Relaxed structures: AgAlO2

In AgAlO2, one Al atom in 13 was replaced by Nb or Rh. All runs used one cell of 52 atoms, in which the atoms and the lattice relaxed.

Nb substituting for Al in AgAlO2 (R-3m), 1 in 13, relaxed in r2SCAN:
{"group": "R-3", "cell": {"a": 10.423, "c": 18.836}, "sites": [["Ag", "3b", 0, 0, 0.5], ["Ag", "18f", 0.0234, 0.435, 0.1669], ["Ag", "18f", 0.0517, 0.8716, 0.8297], ["Al", "18f", 0.0172, 0.4295, 0.6678], ["Al", "18f", 0.0506, 0.8717, 0.3351], ["Nb", "3a", 0, 0, 0], ["O", "6c", 0, 0, 0.3878], ["O", "18f", 0.0228, 0.4337, 0.2822], ["O", "18f", 0.024, 0.437, 0.052], ["O", "18f", 0.05, 0.873, 0.7144], ["O", "18f", 0.0529, 0.8667, 0.9471]]}

Nb substituting for Al in AgAlO2 (R-3m), 1 in 13, relaxed in PBEsol:
{"group": "R-3", "cell": {"a": 10.423, "c": 18.696}, "sites": [["Ag", "3a", 0, 0, 0], ["Ag", "18f", 0.0235, 0.5884, 0.6669], ["Ag", "18f", 0.0517, 0.1803, 0.33], ["Al", "18f", 0.0178, 0.5879, 0.1677], ["Al", "18f", 0.0506, 0.179, 0.835], ["Nb", "3b", 0, 0, 0.5], ["O", "6c", 0, 0, 0.112], ["O", "18f", 0.0227, 0.5889, 0.7817], ["O", "18f", 0.0241, 0.5872, 0.5525], ["O", "18f", 0.0501, 0.1771, 0.2152], ["O", "18f", 0.053, 0.186, 0.4464]]}

Nb substituting for Al in AgAlO2 (R-3m), 1 in 13, relaxed in r2SCAN+SOC:
{"group": "R-3", "cell": {"a": 10.422, "c": 18.832}, "sites": [["Ag", "3a", 0, 0, 0], ["Ag", "18f", 0.0234, 0.5885, 0.6669], ["Ag", "18f", 0.0517, 0.1801, 0.3296], ["Al", "18f", 0.0172, 0.5877, 0.1678], ["Al", "18f", 0.0506, 0.1789, 0.8351], ["Nb", "3b", 0, 0, 0.5], ["O", "6c", 0, 0, 0.1122], ["O", "18f", 0.0229, 0.5891, 0.7822], ["O", "18f", 0.024, 0.5871, 0.552], ["O", "18f", 0.05, 0.177, 0.2144], ["O", "18f", 0.0529, 0.1863, 0.4471]]}

Rh substituting for Al in AgAlO2 (R-3m), 1 in 13, relaxed in r2SCAN:
{"group": "R-3", "cell": {"a": 10.432, "c": 18.422}, "sites": [["Ag", "3b", 0, 0, 0.5], ["Ag", "18f", 0.0255, 0.4361, 0.1665], ["Ag", "18f", 0.0514, 0.8715, 0.8325], ["Al", "18f", 0.0224, 0.4333, 0.6668], ["Al", "18f", 0.0508, 0.8716, 0.3339], ["O", "6c", 0, 0, 0.3858], ["O", "18f", 0.0254, 0.437, 0.0518], ["O", "18f", 0.0259, 0.436, 0.2811], ["O", "18f", 0.0501, 0.8725, 0.7178], ["O", "18f", 0.0548, 0.8636, 0.9468], ["Rh", "3a", 0, 0, 0]]}

Rh substituting for Al in AgAlO2 (R-3m), 1 in 13, relaxed in PBEsol:
{"group": "R-3", "cell": {"a": 10.43, "c": 18.32}, "sites": [["Ag", "3a", 0, 0, 0], ["Ag", "18f", 0.0254, 0.5893, 0.6666], ["Ag", "18f", 0.0514, 0.1799, 0.3326], ["Al", "18f", 0.0228, 0.5892, 0.1668], ["Al", "18f", 0.0508, 0.1792, 0.8338], ["O", "6c", 0, 0, 0.1138], ["O", "18f", 0.0254, 0.5885, 0.5523], ["O", "18f", 0.0257, 0.5898, 0.7808], ["O", "18f", 0.0503, 0.1779, 0.2183], ["O", "18f", 0.0544, 0.1898, 0.4464], ["Rh", "3b", 0, 0, 0.5]]}

Rh substituting for Al in AgAlO2 (R-3m), 1 in 13, relaxed in r2SCAN+SOC:
{"group": "R-3", "cell": {"a": 10.432, "c": 18.419}, "sites": [["Ag", "3b", 0, 0, 0.5], ["Ag", "18f", 0.0255, 0.4361, 0.1665], ["Ag", "18f", 0.0514, 0.8714, 0.8325], ["Al", "18f", 0.0224, 0.4333, 0.6668], ["Al", "18f", 0.0508, 0.8716, 0.3339], ["O", "6c", 0, 0, 0.3858], ["O", "18f", 0.0254, 0.437, 0.0518], ["O", "18f", 0.0259, 0.436, 0.2811], ["O", "18f", 0.0501, 0.8725, 0.7178], ["O", "18f", 0.0548, 0.8636, 0.9467], ["Rh", "3a", 0, 0, 0]]}
